Relaxed point defects in Y2SeS2 (C2/c)

Each is one defect in a periodic cell, named by the atoms that it adds and removes. Nearby atoms may have rearranged, and its site needn't be the most stable one. Unless it was free, the lattice is the bulk crystal's, which may come from another functional.

Cl in place of one S atom (ClS39Se20Y40, charge +1), relaxed in r2SCAN+rVV10:
100
Lattice="-2.2441 -3.4834 12.5057 -12.0777 -6.9667 0.2185 4.1415 -13.9334 -6.3075" pbc="T T T"
S 1.375 -13.259 -4.737
S -4.718 -16.735 -4.599
S -1.141 -16.738 -4.627
Cl -7.117 -20.262 -4.535
Y 1.025 -15.629 -3.456
Y 1.025 -8.649 -3.466
Y -4.909 -19.043 -3.261
Y -5.021 -12.128 -3.335
Y -2.904 -15.697 -2.749
Y -9.043 -19.177 -2.564
S -0.739 -14.596 -1.577
S 2.853 -14.619 -1.615
Se 0.994 -10.859 -1.572
S -0.745 -7.658 -1.576
Se 0.996 -3.94 -1.632
S -6.805 -18.128 -1.468
Se -5.007 -14.352 -1.467
S -6.808 -11.134 -1.455
S -3.22 -11.133 -1.475
Se -4.996 -7.384 -1.465
S -3.203 -18.057 -1.436
S -9.241 -14.641 -1.385
Y -1.079 -12.256 -0.278
Y -1.077 -5.316 -0.292
Y -7.083 -15.746 -0.187
Y -7.077 -8.769 -0.189
Y 1.054 -15.61 0.287
Y 1.059 -8.641 0.302
Y -4.999 -19.123 0.437
Y -5.004 -12.139 0.406
Y -11.019 -8.801 0.424
Y -4.998 -5.168 0.402
Se -1.016 -16.994 1.592
S -2.843 -13.253 1.595
S 0.753 -13.252 1.568
Se -1.039 -10.021 1.571
S -2.841 -6.277 1.6
S 0.758 -6.28 1.559
Se -1.028 -3.07 1.571
Se -7.087 -20.496 1.691
S -8.868 -16.759 1.691
S -5.282 -16.75 1.673
Se -7.083 -13.535 1.681
S -8.872 -9.77 1.697
S -5.286 -9.771 1.676
Se -7.094 -6.552 1.682
Y -3.132 -15.625 2.852
Y -3.127 -8.647 2.861
Y -9.166 -19.112 2.98
Y -9.155 -12.143 2.974
Y -1.029 -12.22 3.434
Y -1.017 -5.293 3.454
Y -7.064 -15.744 3.557
Y -7.055 -8.775 3.562
Se -3.087 -17.832 4.74
S -4.9 -14.63 4.748
S -1.342 -14.585 4.716
Se -3.115 -10.864 4.726
S -1.314 -7.653 4.719
S -4.905 -7.641 4.746
Se -3.098 -3.895 4.732
S -7.348 -18.114 4.827
Se -9.143 -14.357 4.838
S -7.351 -11.137 4.828
Se -9.159 -7.371 4.816
Se -9.131 -21.345 4.871
S -10.942 -18.118 4.866
S -10.938 -11.138 4.853
Y 0.771 -15.69 5.821
Y -5.181 -19.217 6.009
Y -5.191 -12.256 6.01
Y -5.173 -5.28 6.025
Y -11.229 -15.736 6.113
Y -11.219 -8.778 6.126
Y -3.101 -15.628 6.612
Y -3.094 -8.66 6.601
Y -9.12 -19.101 6.714
Y -9.129 -12.144 6.712
S -0.925 -9.782 7.774
Se -5.184 -16.998 7.879
S -6.967 -13.255 7.895
S -3.375 -13.261 7.868
Se -5.175 -10.04 7.885
S -6.965 -6.283 7.899
S -3.382 -6.292 7.877
Se -11.176 -20.542 8.007
S -9.416 -16.74 7.977
Se -11.215 -13.527 7.994
S -13.01 -9.758 8.003
S -9.415 -9.775 7.981
Y -1.22 -5.159 9.02
Y -7.254 -8.654 9.167
Y -5.16 -12.255 9.752
Y -5.154 -5.287 9.762
Y -11.188 -15.756 9.852
Y -11.189 -8.78 9.865
S -9.041 -7.645 11.046
S -5.458 -7.648 11.032
S -2.986 -4.158 10.955
S -11.505 -11.15 11.141

Cl in place of one S atom (ClS19Se10Y20, atomic moments summing to 0.6 μB), relaxed in HSE06:
50
Lattice="-4.1415 -6.9667 6.3075 -12.0777 0 0.2185 -1.8974 -10.4501 -6.1982" pbc="T T T"
S -4.667 -9.761 -4.622
Se -9.012 -10.028 -4.548
Cl -13.18 -9.817 -4.455
Y -5.021 -12.129 -3.332
Y -10.965 -8.578 -3.089
Y -8.953 -12.213 -2.669
Y -2.99 -8.704 -2.68
Y -8.922 -5.271 -2.675
S -6.769 -4.158 -1.461
S -3.21 -4.168 -1.468
S -9.281 -14.588 -1.387
Se -4.994 -14.353 -1.447
S -6.786 -11.133 -1.45
Se -11.042 -10.87 -1.379
S -12.856 -7.669 -1.361
Se -5.025 -7.366 -1.44
Se -11.068 -3.942 -1.396
S -12.825 -14.624 -1.336
S -15.272 -11.129 -1.294
S -9.213 -7.598 -1.346
Y -7.168 -15.692 -0.27
Y -7.114 -8.767 -0.154
Y -7.082 -1.792 -0.202
Y -13.114 -12.239 -0.074
Y -13.156 -5.343 -0.066
Y -4.952 -12.127 0.402
Y -11.01 -8.65 0.447
Y -4.999 -5.15 0.412
Y -11.026 -1.838 0.425
Y -11.037 -15.621 0.524
S -2.842 -6.27 1.617
Se -7.029 -13.572 1.679
S -8.852 -9.767 1.723
S -5.279 -9.771 1.674
Se -7.072 -6.555 1.703
S -8.861 -2.805 1.686
S -5.284 -2.783 1.669
S -14.881 -13.26 1.791
S -11.295 -13.241 1.767
Se -13.102 -10.031 1.783
S -11.34 -6.291 1.793
Se -13.127 -3.076 1.787
Y -9.138 -12.126 2.969
Y -15.189 -8.66 3.049
Y -9.183 -5.181 2.966
Y -7.05 -8.781 3.563
Y -13.084 -5.287 3.669
S -4.877 -7.647 4.76
S -13.413 -7.663 4.941
Se -9.113 -7.367 4.866
